Relaxed point defects in AlGaCu2O4 (R-3m)

Each is one defect in a periodic cell, named by the atoms that it adds and removes. Nearby atoms may have rearranged, and its site needn't be the most stable one. Unless it was free, the lattice is the bulk crystal's, which may come from another functional.

N in place of one O atom (Al12Cu24Ga12NO47, atomic moments summing to 1.1 μB), relaxed in HSE06:
96
Lattice="-8.7149 5.0315 0 0 10.063 0 -1.4525 -0.8386 -11.375" pbc="T T T"
Al -2.904 1.68 -11.372
Al -8.711 11.741 -11.373
O -4.357 2.518 -10.425
O -1.448 2.517 -10.423
O -8.715 5.033 -10.42
O -5.807 5.037 -10.429
O -2.905 5.037 -10.428
O -7.254 7.548 -10.423
O -4.356 7.548 -10.433
O -1.46 7.548 -10.424
O -8.713 10.063 -10.42
O -5.807 10.06 -10.427
O -2.907 10.058 -10.428
O -7.262 12.581 -10.423
Cu -4.359 2.519 -8.566
Cu -1.449 2.515 -8.564
Cu -8.716 5.03 -8.566
Cu -5.824 5.021 -8.573
Cu -2.889 5.021 -8.573
Cu -7.253 7.539 -8.571
Cu -4.361 7.548 -8.567
Cu -1.46 7.536 -8.572
Cu -8.713 10.06 -8.565
Cu -5.811 10.08 -8.572
Cu -2.907 10.081 -8.573
Cu -7.265 12.58 -8.564
N -4.36 7.547 -6.767
O -4.359 2.517 -6.716
O -1.451 2.515 -6.715
O -8.717 5.029 -6.721
O -5.842 5 -6.73
O -2.875 5 -6.731
O -7.303 7.535 -6.733
O -1.415 7.534 -6.735
O -8.714 10.06 -6.72
O -5.823 10.103 -6.729
O -2.895 10.103 -6.73
O -7.266 12.577 -6.715
Ga -4.36 5.905 -5.752
Ga -2.94 8.369 -5.752
Ga -1.458 0.836 -5.684
Ga -5.811 3.358 -5.683
Ga -2.907 3.357 -5.683
Ga -7.262 5.868 -5.677
Ga -1.456 5.868 -5.679
Ga -8.713 8.383 -5.681
Ga -5.779 8.368 -5.748
Ga -7.26 10.899 -5.682
Ga -4.359 10.902 -5.68
Ga -8.72 13.414 -5.683
O -2.906 1.69 -4.653
O -7.276 4.187 -4.652
O -4.359 4.218 -4.677
O -1.443 4.188 -4.652
O -8.726 6.702 -4.654
O -2.883 6.696 -4.651
O -7.246 9.213 -4.677
O -1.474 9.212 -4.681
O -8.709 11.733 -4.654
O -5.812 11.753 -4.652
O -5.839 6.696 -4.648
O -4.36 9.256 -4.648
Cu -2.906 1.686 -2.801
Cu -7.265 4.193 -2.799
Cu -4.359 4.213 -2.817
Cu -1.446 4.192 -2.8
Cu -8.718 6.706 -2.801
Cu -5.825 6.703 -2.804
Cu -2.889 6.698 -2.809
Cu -7.245 9.215 -2.816
Cu -4.361 9.243 -2.807
Cu -1.468 9.215 -2.822
Cu -8.709 11.735 -2.802
Cu -5.809 11.747 -2.799
O -1.45 9.224 -0.952
O -2.903 1.68 -0.94
O -7.264 4.194 -0.936
O -4.357 4.195 -0.946
O -1.449 4.193 -0.938
O -8.714 6.709 -0.938
O -5.812 6.709 -0.939
O -2.902 6.707 -0.946
O -7.257 9.225 -0.943
O -4.356 9.225 -0.944
O -8.708 11.74 -0.939
O -5.808 11.742 -0.937
Al -0.001 0.002 -0.004
Al -4.356 2.519 0.001
Al -5.809 5.032 0
Al -2.904 5.031 -0.003
Al -7.262 7.548 0
Al -4.356 7.546 -0.014
Al -1.451 7.546 -0.013
Al -8.712 10.062 0
Al -5.807 10.065 -0.003
Al -2.903 10.065 -0.011

N in place of one O atom (Al12Cu24Ga12NO47, charge -1), loosely relaxed in HSE06:
96
Lattice="-8.7149 5.0315 0 0 10.063 0 -1.4525 -0.8386 -11.375" pbc="T T T"
Al -5.809 1.679 -11.373
Al -2.904 1.676 -11.37
Al -7.259 4.195 -11.374
Al -8.712 6.711 -11.374
Al -10.166 9.225 -11.373
Al -8.715 11.741 -11.37
O -4.356 7.549 -10.456
O -4.358 2.518 -10.429
O -1.451 2.517 -10.429
O -8.715 5.032 -10.43
O -5.809 5.032 -10.436
O -2.904 5.032 -10.436
O -7.262 7.549 -10.436
O -1.454 7.549 -10.436
O -8.714 10.063 -10.429
O -5.81 10.064 -10.436
O -2.905 10.062 -10.436
O -7.261 12.581 -10.429
Cu -4.359 2.52 -8.564
Cu -1.453 2.516 -8.563
Cu -8.717 5.03 -8.566
Cu -5.82 5.032 -8.572
Cu -2.895 5.03 -8.572
Cu -7.269 7.539 -8.572
Cu -4.358 7.547 -8.583
Cu -1.447 7.537 -8.573
Cu -8.712 10.06 -8.564
Cu -5.806 10.071 -8.573
Cu -2.912 10.07 -8.572
Cu -7.261 12.58 -8.564
N -4.359 7.546 -6.766
O -4.358 2.519 -6.71
O -1.453 2.515 -6.709
O -8.718 5.029 -6.712
O -5.847 4.995 -6.722
O -2.869 4.994 -6.722
O -7.312 7.533 -6.721
O -1.403 7.532 -6.723
O -8.711 10.06 -6.709
O -5.824 10.111 -6.722
O -2.893 10.111 -6.722
O -7.262 12.578 -6.71
Ga -4.358 5.918 -5.765
Ga -5.768 8.361 -5.765
Ga -2.949 8.36 -5.766
Ga -1.458 0.835 -5.684
Ga -5.811 3.361 -5.682
Ga -2.905 3.361 -5.682
Ga -7.263 5.87 -5.68
Ga -1.454 5.87 -5.681
Ga -8.71 8.382 -5.681
Ga -7.257 10.899 -5.681
Ga -4.359 10.9 -5.681
Ga -8.721 13.414 -5.683
O -4.358 4.222 -4.675
O -7.239 9.211 -4.675
O -1.479 9.211 -4.68
O -2.907 1.693 -4.648
O -7.278 4.186 -4.646
O -1.439 4.186 -4.646
O -8.73 6.7 -4.646
O -5.845 6.69 -4.638
O -2.873 6.69 -4.64
O -4.359 9.263 -4.64
O -8.702 11.733 -4.648
O -5.81 11.758 -4.646
Cu -2.907 1.685 -2.8
Cu -7.266 4.194 -2.798
Cu -4.358 4.215 -2.818
Cu -1.445 4.19 -2.798
Cu -8.717 6.705 -2.798
Cu -5.826 6.701 -2.803
Cu -2.889 6.697 -2.805
Cu -7.244 9.213 -2.819
Cu -4.361 9.244 -2.806
Cu -1.469 9.215 -2.825
Cu -8.709 11.735 -2.8
Cu -5.809 11.748 -2.798
O -1.447 9.227 -0.959
O -2.904 1.679 -0.942
O -7.259 4.194 -0.94
O -4.356 4.191 -0.95
O -1.451 4.19 -0.939
O -8.712 6.71 -0.94
O -5.81 6.709 -0.943
O -2.903 6.703 -0.948
O -7.264 9.226 -0.95
O -4.362 9.228 -0.949
O -8.712 11.739 -0.942
O -5.812 11.743 -0.939
Al -0.001 0 -0.001
Al -2.905 5.032 0
Al -4.355 7.549 -0.005
Al -1.455 7.55 -0.004
Al -5.81 10.063 0
Al -2.904 10.06 -0.005
